Relaxed structures: P-3m1 HfS2(0001) on R-3m RbDyO2(0001)

2 cells of HfS2(0001) on 2 of RbDyO2(0001), with [11-20] along [11-20]; the film is strained by −4.5% and −4.5% in the plane and +4.3% along its normal. The learned potential PET-MAD placed the film on the substrate, for up to three pairs of terminations. DFT then relaxed up to 6 Å on each side of the interface, with the rest of the substrate held and the rest of the film rigid, and the same atoms of each slab alone.

The interface (6 Dy, 8 Hf, 12 O, 6 Rb and 16 S atoms), relaxed in r2SCAN+rVV10:
48
Lattice="-1.7332 3.002 0 -5.1997 -3.002 0 0 0 57.6" pbc="T T F"
Rb -3.597 -0.077 7.274
O -1.802 -1.038 9.11
O -5.159 -0.974 9.22
Dy -1.727 1.007 10.204
Dy -3.483 -2.008 10.352
O -0.04 -0.021 11.42
O -3.446 0.015 11.473
Rb -5.2 -1.001 13.519
Rb -1.733 -1.001 13.519
O -3.466 -2.001 15.613
O -1.733 1.001 15.613
Dy -3.466 0 16.757
Dy 0 0 16.757
O -5.2 -1.001 17.901
O -1.733 -1.001 17.901
Rb -3.466 -2.001 19.995
Rb -1.733 1.001 19.995
O -3.498 -0.012 22.029
O -5.171 -2.98 22.086
Dy -1.733 -0.994 23.163
Dy -5.215 -1.004 23.308
O -1.789 0.975 24.253
O -3.409 -1.961 24.353
Rb -3.373 0.072 26.291
S -3.399 -1.913 29.111
S -1.651 1.099 29.108
Hf -1.654 -0.904 30.638
Hf -5.124 -0.907 30.653
S -5.119 -2.905 32.146
S -3.381 0.1 32.139
S -3.379 -1.894 35.107
S -1.645 1.108 35.107
Hf -5.115 -0.894 36.619
Hf -1.649 -0.894 36.619
S -5.114 -2.894 38.131
S -3.381 0.108 38.131
S -3.379 -1.894 41.246
S -1.645 1.108 41.246
Hf -5.115 -0.894 42.757
Hf -1.649 -0.894 42.757
S -5.114 -2.894 44.269
S -3.381 0.108 44.269
S -3.384 -1.894 47.303
S -1.651 1.108 47.303
Hf -5.117 -0.896 48.81
Hf -1.65 -0.896 48.81
S -5.117 -2.894 50.322
S -3.383 0.108 50.322

The slab of R-3m RbDyO2(0001) alone (6 Dy, 12 O and 6 Rb atoms), relaxed in r2SCAN+rVV10:
24
Lattice="-1.7332 3.002 0 -5.1997 -3.002 0 0 0 32" pbc="T T F"
Rb -3.597 -0.077 6.518
O -1.802 -1.038 8.354
O -5.159 -0.974 8.464
Dy -1.727 1.007 9.448
Dy -3.483 -2.008 9.596
O -3.446 0.015 10.717
O -0.04 -0.021 10.664
Rb -5.2 -1.001 12.763
Rb -1.733 -1.001 12.763
O -3.466 -2.001 14.857
O -1.733 1.001 14.857
Dy -3.466 0 16.001
Dy 0 0 16.001
O -5.2 -1.001 17.145
O -1.733 -1.001 17.145
Rb -3.466 -2.001 19.239
Rb -1.733 1.001 19.239
O -3.498 -0.018 21.305
O -5.161 -2.98 21.363
Dy -3.454 2.008 22.399
Dy -5.214 -1.01 22.555
O -1.784 0.971 23.546
O -3.395 -1.96 23.668
Rb -3.343 0.07 25.423

The strained slab of P-3m1 HfS2(0001) alone (8 Hf and 16 S atoms), relaxed in r2SCAN+rVV10:
24
Lattice="-1.7332 3.002 0 -5.1997 -3.002 0 0 0 34.56" pbc="T T F"
S -3.397 -1.888 6.645
S -1.663 1.115 6.645
Hf -5.126 -0.888 8.158
Hf -1.66 -0.887 8.157
S -5.13 -2.888 9.666
S -3.397 0.114 9.666
S -3.397 -1.891 12.7
S -1.664 1.111 12.7
Hf -5.134 -0.891 14.212
Hf -1.667 -0.891 14.212
S -5.133 -2.891 15.723
S -3.4 0.111 15.723
S -3.397 -1.891 18.839
S -1.664 1.111 18.839
Hf -5.134 -0.891 20.35
Hf -1.667 -0.891 20.35
S -5.133 -2.891 21.862
S -3.4 0.111 21.862
S -3.403 -1.891 24.896
S -1.67 1.111 24.896
Hf -5.135 -0.893 26.403
Hf -1.669 -0.893 26.403
S -5.135 -2.891 27.915
S -3.402 0.111 27.915
